Relaxed structures: amorphous Ga16Te84

A learned potential made each cell by melting and quenching, and DFT then relaxed it at 0 K.

A cell of the glass, with its volume free (Ga16Te84), relaxed in r2SCAN+rVV10:
100
Lattice="15.2817 0 0 0 15.2817 0 0 0 15.2817" pbc="T T T"
Te 7.12 4.357 0.238
Te 13.428 12.404 0.46
Ga 13.191 4.148 0.697
Te 8.252 10.742 0.764
Te 5.634 13.179 0.802
Te 7.299 0.083 1.14
Te 11.474 7.494 1.098
Te 11.05 13.796 1.181
Te 4.198 9.128 1.612
Te 4.036 4.957 1.71
Te 2.117 7.144 1.701
Te 14.653 15.276 1.665
Ga 2.123 10.788 1.847
Te 10.848 4.67 1.916
Ga 3.636 14.472 1.863
Ga 1.821 3.442 1.982
Ga 9.449 8.835 2.096
Te -0.001 9.3 2.411
Te 15.089 5.049 2.561
Ga 9.542 12.127 2.562
Te 4.835 1.218 2.953
Te 7.533 7.408 3.072
Te 2.676 12.664 3.665
Te 12.395 15.263 3.653
Te 15.183 13.282 3.834
Te 10.867 10.247 3.9
Te 2.192 1.83 4.008
Te 4.818 5.153 4.369
Te 8.527 13.637 4.526
Te 11.815 6.484 4.638
Ga 0.531 8.202 4.725
Te 8.483 3.826 4.757
Ga 9.223 6.484 4.751
Te 6.971 11.218 5.121
Ga 2.725 4.047 5.447
Te 0.392 5.548 5.44
Te 14.007 1.635 5.528
Te 10.912 2.718 5.649
Ga 9.244 10.252 6.019
Te 11.18 13.376 5.959
Te 5.987 8.34 6.145
Te 2.673 8.866 6.069
Te 13.678 9.132 6.078
Ga 15.227 14.714 6.153
Te 8.63 7.84 7.045
Te 2.393 15.049 7.033
Te 11.645 4.993 7.095
Te 0.445 11.126 7.062
Te 7.316 4.297 7.261
Te 4.765 12.087 7.291
Te 5.565 2.19 7.351
Te 13.811 13.15 7.77
Te 3.117 3.398 7.93
Te 1.619 7.076 8.03
Te 10.206 11.671 8.058
Te 9.035 0.687 8.321
Te 14.991 3.395 8.383
Ga 14.916 8.791 8.366
Te 5.263 9.676 8.602
Te 2.397 12.887 8.753
Te 12.027 0.617 9.022
Te 11.651 7.58 9.183
Te 8.002 13.477 9.159
Te 14.905 1.007 9.772
Te 5.819 5.747 9.802
Te 11.049 3.587 9.936
Te 5.713 15.238 10.282
Te 15.274 5.251 10.438
Te 13.58 9.204 10.497
Te 9.358 5.753 10.61
Ga 7.939 1.431 10.659
Ga 12.677 5.585 10.679
Te 1.518 9.964 11.127
Te 7.868 9.083 11.202
Te 4.2 11.311 11.287
Te 7.216 3.996 11.492
Te 4.001 6.888 11.614
Ga 11.714 0.234 11.654
Te 4.099 2.627 11.942
Te 12.201 12.921 11.895
Te 7.101 11.64 12.119
Te 13.836 1.592 12.529
Te 9.356 0.653 12.705
Ga 6.044 7.987 12.854
Te 5.212 14.24 12.924
Te 11.698 6.174 13.029
Te 10.533 9.393 12.978
Te 10.013 12.187 13.383
Te 2.824 4.527 13.483
Te 2.016 8.65 13.462
Te 4.679 10.174 13.878
Te 5.783 1.478 14.06
Te 14.19 5.838 14.278
Te 7.799 6.818 14.387
Te 1.383 11.864 14.847
Te 1.256 2.618 14.911
Te 12.706 9.792 14.926
Te 9.58 3.145 15.101
Te 12.68 1.68 15.243
Te 1.757 14.67 15.204

A cell of the glass, with its volume free (Ga16Te84), relaxed in r2SCAN+rVV10:
100
Lattice="15.2046 0 0 0 15.2046 0 0 0 15.2046" pbc="T T T"
Te 14.622 2.453 0.018
Te 13.289 13.683 0.14
Te 0.091 6.569 0.234
Te 12.905 9.446 0.234
Te 6.02 12.675 0.463
Te 9.812 7.879 0.621
Ga 11.524 11.661 0.67
Te 10.234 2.634 0.779
Te 6.756 1.426 0.886
Te 7.512 10.393 0.928
Te 12.515 4.206 0.996
Te 7.803 6.068 1.245
Te 3.971 8.56 1.42
Ga 0.101 12.462 1.428
Te 2.309 13.824 1.478
Te 12.244 15.06 2.315
Te 1.3 8.431 2.36
Te 2.744 2.88 2.544
Te 6.349 14.415 2.589
Te 15.023 1.895 2.691
Te 5.241 4.467 2.82
Te 11.244 6.595 2.755
Te 13.207 8.737 2.97
Te 10.364 11.525 3.012
Ga 4.875 7.066 3.367
Te 4.121 10.789 3.446
Ga 6.678 10.207 3.527
Te 14.601 11.514 3.75
Te 0.319 4.528 3.811
Ga 12.378 12.925 3.834
Te 7.223 7.762 4.194
Te 12.113 2.556 4.508
Te 2.187 14.228 4.546
Ga 2.842 1.568 4.853
Te 8.547 4.087 4.944
Te 12.986 5.149 5.074
Te 9.445 14.883 5.054
Te 2.972 6.67 5.206
Ga 5.935 4.051 5.343
Te 4.696 13.019 5.366
Te 7.666 11.743 5.521
Te 5.373 1.498 5.674
Ga 9.934 2.076 5.86
Te 11.168 9.727 6.008
Te 0.712 2.412 6.163
Te 11.96 14.088 6.181
Te 2.285 9.06 6.515
Te 9.867 5.986 6.794
Te 15.148 13.028 6.839
Te 4.848 5.548 7.156
Te 14.934 8.128 7.182
Te 5.794 10.798 7.394
Ga 11.476 11.817 7.591
Te 1.097 0.192 8.078
Te 0.51 5.658 8.055
Te 12.906 2.717 8.302
Te 11.456 8.168 8.313
Ga 5.491 1.645 8.355
Te 10.272 1.883 8.521
Te 7.292 8.288 8.739
Ga 9.316 4.438 8.84
Te 13.795 11.722 8.901
Te 6.708 3.962 9.039
Te 7.054 14.887 9.046
Te 9.596 12.047 9.324
Te 3.828 9.094 9.448
Ga 5.583 12.744 9.355
Te 3.204 2.177 9.518
Ga 9.499 9.486 9.641
Ga 14.349 0.981 9.835
Te 3.041 12.929 9.767
Te 12.796 5.115 9.914
Te 1.327 8.941 10.718
Te 1.369 6.192 10.807
Te 12.83 14.271 10.775
Ga 3.348 15.195 11.013
Te 10.373 4.83 11.175
Ga 7.075 8.048 11.363
Te 0.186 2.548 11.664
Te 13.664 7.923 11.652
Te 6.59 11.986 11.692
Te 4.806 4.065 11.753
Te 9.472 8.693 12.142
Te 5.066 9.716 12.061
Te 5.759 0.308 12.151
Te 9.377 0.561 12.339
Te 12.441 10.436 12.321
Te 12.023 1.187 12.531
Te 14.712 12.091 12.662
Te 1.369 0.194 12.757
Te 6.22 6.155 13.001
Te 12.963 6.021 13.659
Te 9.926 11.917 13.796
Te 2.339 6.488 13.903
Te 3.245 3.723 14.04
Te 2.75 12.547 14.052
Te 8.467 4.204 14.437
Te 4.436 0.85 14.566
Te 8.954 14.357 14.687
Te 0.73 10.571 14.793

A cell of the glass, with its volume free (Ga16Te84), relaxed in r2SCAN+rVV10:
100
Lattice="15.2571 0 0 0 15.2571 0 0 0 15.2571" pbc="T T T"
Te 9.36 3.646 0.101
Te 10.629 13.18 0.077
Te 6.319 9.918 0.223
Te 1.946 11.545 0.229
Te 8.373 14.724 0.446
Te 14.086 10.896 0.467
Te 12.874 14.809 0.503
Te 11.597 7.526 0.703
Te 4.686 12.5 0.767
Te 4.14 5.61 0.935
Ga 1.133 3.261 1.091
Te 1.248 0.576 1.335
Te 0.826 7.122 1.664
Ga 13.917 8.577 1.73
Te 7.435 4.661 1.768
Ga 3.857 1.258 1.973
Te 14.355 4.598 2.056
Te 11.034 2.616 2.171
Te 2.228 9.703 2.303
Te 9.895 10.871 2.328
Ga 4.975 9.317 2.448
Ga 9.032 0.795 2.604
Te 13.937 12.617 2.724
Te 3.168 3.701 2.81
Te 5.168 6.853 3.262
Te 7.02 2.269 3.416
Te 8.961 8.594 3.632
Ga 12.032 11.203 3.864
Te 4.689 14.969 3.854
Te 13.263 0.741 4.07
Te 2.363 13.411 4.162
Te 10.01 14.223 4.207
Te 13.496 9.038 4.308
Te 5.972 10.811 4.37
Ga -0.001 4.123 4.522
Te 12.01 6.347 4.464
Te 0.655 1.543 4.572
Te 10.195 4.056 4.657
Te 1.876 5.779 5.351
Ga 3.749 11.646 5.435
Te 7.782 14.417 5.842
Te 2.103 9.624 6.025
Te 11.592 1.66 6.238
Te 9.534 9.505 6.183
Te 15.013 11.113 6.394
Te 11.429 11.852 6.41
Te 3.049 3.042 6.547
Te 5.725 8.257 6.508
Te 5.66 4.032 6.593
Te 13.615 4.358 6.718
Ga 10.984 7.345 6.683
Te 3.833 0.393 7.285
Te 0.005 6.585 7.301
Te 9.357 5.394 7.418
Te 12.423 14.498 7.622
Te 4.638 12.303 7.86
Te 9.082 1.779 8.21
Te 15.131 2.353 8.17
Te 8.236 12.989 8.182
Te 5.308 6.103 8.345
Ga 4.949 9.755 8.485
Te 0.449 12.981 8.492
Te 12.48 7.704 8.822
Ga 10.071 14.71 8.851
Te 2.323 9.064 8.996
Te 8.147 8.195 9.355
Ga 2.539 11.747 9.391
Te 2.243 0.083 9.49
Ga 10.969 5.695 9.53
Te 2.899 4.458 10.313
Te 12.767 12.012 10.283
Te 0.22 3.81 10.477
Ga 9.484 2.664 10.619
Te 10.536 10.303 10.633
Te 6.195 9.582 10.794
Te 11.876 3.709 10.946
Te 4.09 1.999 10.973
Te 7.556 4.351 11.314
Te 9.139 6.611 11.433
Te 8.447 12.043 11.375
Te 10.454 14.177 11.478
Te 13.549 0.435 11.562
Te 1.831 7.998 11.846
Te 3.635 11.776 11.783
Te 5.404 13.941 11.768
Te 14.338 13.189 12.299
Te 8.73 0.93 12.371
Te 13.795 9.132 12.82
Te 14.415 6.404 13.114
Te 5.415 6.507 13.26
Ga 3.192 2.063 13.449
Te 11.142 9.173 13.553
Te 3.64 8.618 13.834
Te 1.858 15.024 13.883
Te 12.756 1.684 13.984
Te 11.938 5.461 13.955
Te 1.884 4.205 14.051
Ga 4.518 14.338 14.191
Te 7.532 7.284 14.931
Te 5.316 1.513 15.029

A cell of the glass, with its volume free (Ga16Te84), relaxed in r2SCAN+rVV10:
100
Lattice="15.2187 0 0 0 15.2187 0 0 0 15.2187" pbc="T T T"
Te 2.186 12.111 0.138
Ga 12.784 14.983 0.163
Te 5.39 5.29 0.296
Te 9.365 7.045 0.297
Te 13.75 11.305 0.31
Te 9.828 11.681 0.256
Te 6.253 12.743 0.979
Te 2.397 7.462 1.145
Te 14.251 1.412 1.741
Te 13.184 8.938 1.732
Te 12.557 5.58 1.763
Ga 7.289 6.461 1.77
Te 12.211 13.069 1.973
Te 8.669 0.918 2.08
Te 1.528 4.726 2.151
Te 10.557 3.65 2.312
Te 6.04 8.67 2.299
Te 4.34 14.209 2.479
Te 4.5 2.344 2.621
Te 8.297 12.351 2.889
Te 0.329 14.545 3.193
Ga 12.237 1.956 3.395
Ga 14.455 5.124 3.498
Ga 7.996 9.826 3.541
Te 7.605 4.885 3.851
Te 10.272 8.518 3.86
Te 3.517 10.308 3.88
Te 4.834 4.887 3.989
Te 6.842 1.533 4.14
Te 10.849 15.062 4.113
Te 1.74 1.167 4.735
Te 11.85 11.209 4.854
Te 15.019 7.092 5.144
Te 2.212 12.526 5.139
Te 5.639 14.314 5.076
Te 13.742 3.155 5.184
Te 3.279 8.437 5.862
Te 12.82 13.757 5.904
Te 11.586 4.787 6.102
Te 7.211 9.945 6.161
Ga 9.552 8.607 6.37
Te 1.571 5.501 6.533
Te 5.917 7.496 6.451
Te 4.318 2.759 6.807
Te 0.372 11.284 6.754
Te 8.304 1.87 6.97
Te 0.834 0.747 7.357
Te 9.258 6.349 7.548
Te 11.099 10.49 7.522
Te 9.005 12.563 7.654
Te 6.87 14.912 7.843
Te 4.505 11.868 7.891
Te 10.833 1.424 7.987
Ga 11.124 14.038 7.956
Ga 12.892 5.254 8.302
Te 3.427 0.585 8.383
Te 13.353 7.791 8.48
Te 0.187 4.107 8.551
Te 5.775 4.329 8.577
Ga 2.021 11.682 8.715
Te 7.255 7.544 9.356
Te 1.584 9.362 10.037
Te 3.861 5.435 10.244
Te 12.23 13.491 10.3
Te 4.591 8.266 10.393
Te 5.484 11.426 10.441
Te 1.64 13.644 10.365
Te 11.804 4.208 10.492
Te 12.666 1.194 10.64
Te 10.408 9.947 10.756
Te 0.435 5.965 10.939
Ga 12.792 8.691 10.856
Te 14.455 10.752 10.911
Te 8.694 2.822 11.074
Te 6.228 1.588 11.286
Te 9.197 7.537 11.529
Te 9.377 13.79 11.482
Te 1.878 1.984 11.806
Ga 3.41 12.377 11.779
Ga 10.343 0.866 12.119
Ga 13.496 5.175 12.207
Ga 14.671 1.36 12.585
Te 1.89 10.343 12.84
Te 7.048 14.823 13.029
Te 12.525 7.392 13.16
Te 9.012 4.7 13.443
Te 1.934 6.187 13.393
Te 5.51 7.1 13.36
Te 11.845 10.968 13.458
Te 14.54 14.207 13.656
Ga 7.834 8.311 13.809
Te 7.73 10.892 13.755
Te 4.163 13.676 13.935
Te 13.84 3.426 14.146
Te 2.659 2.042 14.447
Te 10.738 1.271 14.69
Ga 1.122 4.075 14.822
Te 7.31 3.276 15.011
Te 14.93 7.787 15.044
Te 3.864 9.812 14.992

A cell of the glass, with its volume free (Ga16Te84), relaxed in r2SCAN+rVV10:
100
Lattice="15.2589 0 0 0 15.2589 0 0 0 15.2589" pbc="T T T"
Te 11.847 11.34 0.047
Te 1.717 0.336 0.182
Te 8.015 13.739 0.178
Te 2.209 7.334 0.471
Te 9.827 9.567 0.576
Te 11.438 3.849 0.839
Ga 6.12 0.396 0.908
Te 10.398 15.109 1.173
Ga 13.958 3.625 1.539
Te 6.717 6.225 1.512
Ga 13.355 7.738 1.797
Ga 4.085 6.272 1.955
Te 10.674 7.321 2.183
Te 7.754 1.891 2.299
Te 4.018 14.732 2.262
Te 3.693 3.665 2.537
Ga 7.609 12.467 2.474
Te 6.532 10.078 2.556
Te 13.969 10.152 2.628
Ga 6.319 3.962 2.735
Te 2.356 11.625 2.74
Te 15.09 1.74 2.913
Te 14.537 5.745 3.162
Te 9.999 12.609 3.578
Te 1.132 9.236 3.68
Ga 4.647 11.258 4.028
Te 10.241 4.613 4.136
Te 5.876 13.643 4.135
Te 3.803 7.361 4.33
Te 11.088 8.739 4.62
Ga 12.746 4.597 4.813
Ga 3.962 4.862 4.919
Te 13.196 1.988 4.99
Te 0.542 13.259 5.243
Te 7.265 7.372 5.254
Te 8.822 10.793 5.353
Te 6.586 4.335 5.493
Te 5.589 1.575 5.698
Ga 9.75 6.655 5.659
Te 2.716 14.557 6.225
Te 12.878 11.315 6.288
Te 9.699 0.076 6.371
Te 2.207 3.62 6.398
Te 4.081 10.318 6.418
Te 13.496 8.463 6.84
Te 1.041 9.048 6.826
Te 10.433 2.592 7.166
Te 13.91 14.154 7.23
Te 12.991 5.498 7.299
Ga 7.291 0.301 7.356
Te 10.475 11.2 7.586
Ga 3.905 12.67 7.597
Te 6.56 13.033 7.65
Ga 4.206 2.567 7.732
Te 14.865 1.436 7.794
Te 7.239 8.11 7.945
Te 10.438 6.336 8.114
Te 4.617 7.086 8.3
Te 1.606 5.828 8.387
Te 5.838 4.503 8.836
Te 4.164 0.802 9.612
Te 6.959 1.633 9.643
Te 10.155 2.21 9.999
Te 0.989 8.272 9.994
Te 2.886 12.124 9.988
Te 8.75 13.007 10.113
Te 1.004 0.534 10.153
Te 14.759 13.357 10.236
Te 1.523 3.758 10.392
Te 5.138 10.569 10.366
Te 12.139 0.118 10.476
Te 14.024 4.126 10.743
Te 13.854 7.168 10.824
Te 12.793 9.979 11.195
Te 4.883 4.311 11.508
Te 10.995 4.961 11.627
Te 10.086 9.206 11.561
Te 6.824 14.172 11.737
Te 4.152 8.277 11.997
Te 10.764 13.554 12.044
Te 7.062 5.755 12.495
Ga 5.964 11.898 12.535
Te 13.553 1.743 12.968
Te 0.159 13.234 13.057
Te 9.179 1.738 13.173
Te 3.326 14.715 13.319
Te 2.829 5.935 13.401
Te 10.3 7.102 13.354
Te 7.502 9.91 13.41
Ga 11.318 3.168 13.595
Te 0.694 10.618 13.633
Ga 13.462 9.881 13.803
Te 5.314 1.427 13.877
Te 2.401 3.019 14.34
Te 7.84 3.9 14.445
Te 15.027 3.947 14.411
Te 4.13 12.028 14.379
Te 13.642 7.372 14.511
Te 5.024 9.146 14.551
Te 12.624 14.753 14.851

A cell of the glass, with its volume free (Ga16Te84), relaxed in r2SCAN+rVV10:
100
Lattice="15.261 0 0 0 15.261 0 0 0 15.261" pbc="T T T"
Te 1.365 13.792 0.08
Te 5.214 3.413 0.216
Te 9.622 3.756 0.176
Ga 0.775 5.365 0.506
Te 5.149 6.151 0.828
Te 7.357 8.686 0.82
Te 4.455 0.087 0.912
Te 13.507 5.122 1.03
Te 1.402 7.947 0.988
Te 13.182 12.844 1.016
Te 0.157 0.888 1.229
Te 10.384 1.303 1.281
Te 7.167 0.849 1.605
Te 5 12.403 1.803
Te 2.42 4.26 2.211
Te 9.807 8.758 2.188
Te 8.269 13.579 2.208
Te 8.045 4.562 2.44
Te 12.944 10.501 2.481
Te 5.859 9.831 2.818
Te 13.485 14.85 3.117
Ga 0.443 7.625 3.47
Ga 11.065 2.302 3.643
Te 13.105 7.334 3.642
Te 13.685 2.699 3.803
Te 10.35 4.788 3.928
Te 8.803 10.668 4.144
Te 6.994 6.706 4.442
Te 1.197 5.295 4.474
Te 4.622 12.803 4.579
Te 4.824 2.624 4.657
Te 1.913 9.422 4.827
Te 11.464 11.378 4.781
Te 2.353 1.304 4.935
Te 10.379 0.353 5.264
Te 7.033 13.889 5.388
Te 4.6 6.927 5.736
Te 0.543 11.798 5.67
Te 14.57 14.777 5.883
Ga 6.323 1.031 6.206
Te 9.166 7.159 6.192
Te 13.101 8.528 6.2
Te 13.43 3.283 6.509
Ga 4.599 4.47 6.662
Te 8.481 2.341 6.839
Ga 12.43 0.837 6.861
Te 8.214 9.579 7.103
Te 14.865 6.564 7.173
Te 2.515 12.896 7.264
Ga 2.49 1.615 7.515
Te 1.874 8.11 7.583
Te 2.437 4.142 8.051
Te 6.799 4.304 8.163
Te 4.783 0.533 8.28
Te 12.197 11.47 8.272
Te 0.713 0.148 8.795
Te 11.55 4.67 8.848
Te 8.818 12.74 8.99
Te 11.791 0.151 9.243
Te 8.04 7.841 9.479
Te 11.408 9.147 9.602
Te 2.386 11.218 9.729
Te 14.463 12.139 9.721
Ga 5.891 2.46 9.822
Te 5.016 7.273 9.765
Ga 12.315 2.494 10.174
Te 2.122 6.774 10.257
Te 5.239 10.702 10.312
Te 15.098 2.34 10.388
Te 6.411 13.259 10.405
Te 8.091 1.199 10.551
Te 14.172 9.296 10.923
Te 11.096 5.992 11.284
Te 10.154 13.001 11.393
Te 4.245 3.345 11.606
Ga 10.2 10.422 11.612
Te 3.802 14.869 11.735
Te 7.784 9.357 11.781
Ga 5.374 5.682 11.855
Te 13.779 6.539 11.988
Te 1.618 8.905 11.978
Ga 2.429 12.685 12.019
Te 7.888 5.249 12.371
Ga 14.907 0.784 12.553
Te 11.757 3.043 12.679
Te 15.162 13.325 12.68
Te 7.719 0.742 13.287
Te 1.332 4.523 13.371
Te 12.534 0.514 13.525
Te 4.397 7.324 13.714
Ga 5.386 14.655 13.787
Ga 7.351 3.29 13.946
Te 11.444 10.14 13.93
Te 1.642 1.792 14.056
Te 3.043 11.333 14.143
Te 6.065 12.072 14.068
Ga 13.142 7.014 14.584
Te 10.536 7.606 14.581
Te 8.776 12.483 15.033
Te 14.434 9.282 15.1
